Relaxed structures from a DFT study of one triplet O2 molecule in amorphous SiO2 of ordinary density, built by bond switching

They can include metastable forms, forms that only their symmetry keeps from distorting, and reference structures, such as a clean host or a free molecule. Many lattices were held, and may come from another functional. Learned potentials proposed many of the starting structures, and made any amorphous part.

A cell of the film with one added O2 (74 O and 36 Si atoms, net moment 2 μB), relaxed in r2SCAN+rVV10:
110
Lattice="11.4736 -0.0579 0.1384 -0.0578 11.8644 0.1829 0.1383 0.1832 11.6445" pbc="T T T"
O 4.247 7.189 0.292
O 6.015 10.268 0.297
O 9.329 9.613 0.51
Si 4.934 3.077 0.723
O 6.519 2.807 0.784
O 9.515 4.295 0.757
Si 0.601 0.984 0.893
O 11.331 2.35 0.928
O 10.971 11.573 1
O 8.812 1.761 1.076
O 4.74 4.545 1.386
Si 9.921 2.894 1.475
O 4.122 1.957 1.58
O 2.109 8.215 1.58
Si 3.662 7.782 1.662
Si 10.194 10.325 1.665
Si 5.686 10.133 1.867
O 4.472 9.109 2.069
O 11.238 9.231 2.227
O 1.263 0.773 2.332
O 5.344 11.601 2.41
Si 1.174 8.875 2.731
O 6.916 9.546 2.722
Si 4.613 1.003 2.804
Si 4.833 5.34 2.805
O 3.823 6.594 2.757
O 9.203 10.8 2.87
O 10.122 3.154 3.042
O 6.318 5.939 3.187
O 1.9 10.193 3.329
O 3.391 0.491 3.727
O 5.631 1.873 3.697
O 8.888 5.365 3.713
Si 8.127 9.9 3.704
Si 1.848 11.766 3.706
O 0.995 7.753 3.873
O 4.447 4.273 3.98
Si 10.09 4.35 4.112
O 11.449 5.236 4.185
O 8.869 8.518 4.155
Si 7.391 5.423 4.297
Si 5.494 3.195 4.61
O 6.942 3.907 4.67
O 1.031 0.102 4.861
Si 0.394 6.635 4.855
O 4.556 9.565 4.968
O 7.614 10.578 5.108
O 4.345 8.385 5.219
O 10.801 9.86 5.276
O 9.841 3.606 5.516
Si 9.79 8.597 5.496
O 9.99 0.485 5.66
O 7.454 6.244 5.71
O 10.553 7.207 5.731
O 1.43 6.272 6.021
Si 11.177 11.29 5.955
O 5.038 2.725 6.08
O 7.431 1.702 6.352
Si 8.842 0.963 6.726
Si 7.753 10.148 6.695
O 5.342 0.219 6.834
O 8.841 8.952 6.764
Si 5.923 1.712 6.977
Si 9.79 3.592 7.12
Si 7.467 5.713 7.25
O 3.651 6.25 7.317
O 0.105 11.003 7.336
O 6.355 9.719 7.377
O 6.015 5.073 7.545
Si 2.074 6.586 7.455
O 8.605 4.602 7.562
O 8.305 11.42 7.556
O 9.543 2.077 7.668
O 11.239 4.024 7.661
O 1.981 8.159 7.827
O 3.786 10.142 7.761
Si 5.249 10.775 7.954
Si 4.599 5.352 8.25
O 7.691 6.933 8.27
O 5.748 2.152 8.543
O 3.854 3.956 8.495
O 1.384 5.727 8.657
Si 2.824 9.239 8.688
Si 0.4 11.044 8.917
Si 0.386 4.483 8.959
O 0.661 0.74 9.09
O 3.206 1.574 9.208
Si 4.395 2.669 9.295
O 1.727 10.217 9.356
O 5.589 11.182 9.493
O 1.172 3.249 9.653
O 4.794 6.068 9.685
O 3.837 8.536 9.737
Si 1.706 1.723 9.818
Si 7.842 7.225 9.849
O 10.638 10.345 9.845
O 10.591 4.87 10.006
O 9.088 8.216 10.089
O 8.046 10.584 10.11
Si 4.875 7.499 10.42
O 6.453 7.907 10.372
O 8.461 3.222 10.477
Si 9.335 9.739 10.546
O 8.18 5.843 10.632
Si 6.708 11.262 10.664
O 4.632 3.128 10.824
Si 9.224 4.631 10.838
O 7.156 0.912 10.918
O 1.836 1.235 11.359
Si 7.801 2.221 11.595

A cell of the film with one added O2 (74 O and 36 Si atoms, net moment 2 μB), relaxed in r2SCAN+rVV10:
110
Lattice="11.4736 -0.0579 0.1384 -0.0578 11.8644 0.1829 0.1383 0.1832 11.6445" pbc="T T T"
O 4.32 7.338 0.287
O 6.029 10.382 0.264
O 9.383 9.722 0.49
Si 4.979 3.198 0.71
O 6.56 2.905 0.777
O 9.546 4.399 0.758
Si 0.649 1.096 0.87
O 11.373 2.46 0.917
O 11.024 11.684 0.963
O 8.855 1.861 1.059
O 4.8 4.672 1.364
Si 9.96 2.996 1.467
O 4.154 2.093 1.574
O 2.168 8.324 1.567
Si 10.252 10.439 1.639
Si 3.726 7.912 1.66
Si 5.729 10.265 1.842
O 4.52 9.243 2.091
O 11.298 9.348 2.202
O 1.312 0.871 2.307
O 5.389 11.737 2.373
Si 1.226 8.98 2.714
O 6.976 9.689 2.677
Si 4.651 1.126 2.785
Si 4.899 5.463 2.785
O 3.894 6.721 2.751
O 9.27 10.922 2.847
O 10.165 3.249 3.035
O 6.388 6.052 3.164
O 1.956 10.293 3.32
O 3.435 0.599 3.709
O 5.672 1.986 3.685
O 8.953 5.473 3.705
Si 8.183 10.025 3.669
Si 1.895 11.867 3.683
O 1.032 7.853 3.849
O 4.509 4.396 3.96
O 0.033 5.387 4.04
Si 10.146 4.447 4.104
O 8.913 8.636 4.119
Si 7.453 5.532 4.279
Si 5.55 3.313 4.59
O 7.003 4.014 4.643
O 1.066 0.203 4.829
Si 0.433 6.739 4.837
O 7.663 10.7 5.072
O 10.842 9.962 5.265
O 2.008 3.167 5.539
O 9.893 3.705 5.51
Si 9.826 8.702 5.466
O 10.033 0.592 5.643
O 7.505 6.349 5.694
O 10.583 7.309 5.699
Si 11.219 11.396 5.936
O 1.462 6.394 6.016
O 5.096 2.856 6.065
O 7.477 1.81 6.34
O 2.009 2.432 6.518
Si 8.886 1.065 6.711
O 8.866 9.053 6.728
Si 7.789 10.258 6.657
O 5.37 0.345 6.809
Si 5.968 1.831 6.962
Si 9.824 3.694 7.113
Si 7.508 5.821 7.234
O 3.684 6.375 7.31
O 6.379 9.836 7.316
O 0.158 11.123 7.317
O 8.625 4.69 7.546
O 6.049 5.206 7.534
Si 2.105 6.706 7.45
O 8.343 11.52 7.532
O 9.59 2.175 7.658
O 11.26 4.149 7.665
O 3.822 10.251 7.722
O 2.009 8.277 7.827
Si 5.283 10.89 7.913
Si 4.634 5.479 8.243
O 7.756 7.037 8.253
O 5.793 2.271 8.527
O 3.897 4.078 8.483
O 1.417 5.845 8.65
Si 2.867 9.361 8.67
Si 0.447 11.166 8.899
Si 0.42 4.602 8.958
O 0.704 0.862 9.076
O 3.255 1.693 9.199
Si 4.441 2.79 9.281
O 1.777 10.346 9.341
O 5.638 11.288 9.452
O 1.215 3.368 9.642
O 4.826 6.193 9.68
O 3.886 8.666 9.72
Si 1.752 1.844 9.8
Si 7.895 7.336 9.832
O 10.681 10.463 9.82
O 10.633 4.985 10.015
O 9.143 8.325 10.07
O 8.087 10.688 10.097
O 6.505 8.027 10.339
Si 4.925 7.629 10.405
O 8.498 3.335 10.468
Si 9.384 9.851 10.527
O 8.22 5.958 10.627
Si 6.745 11.37 10.635
O 4.683 3.25 10.809
Si 9.261 4.743 10.837
O 7.196 1.019 10.894
O 1.886 1.358 11.342
Si 7.842 2.324 11.581
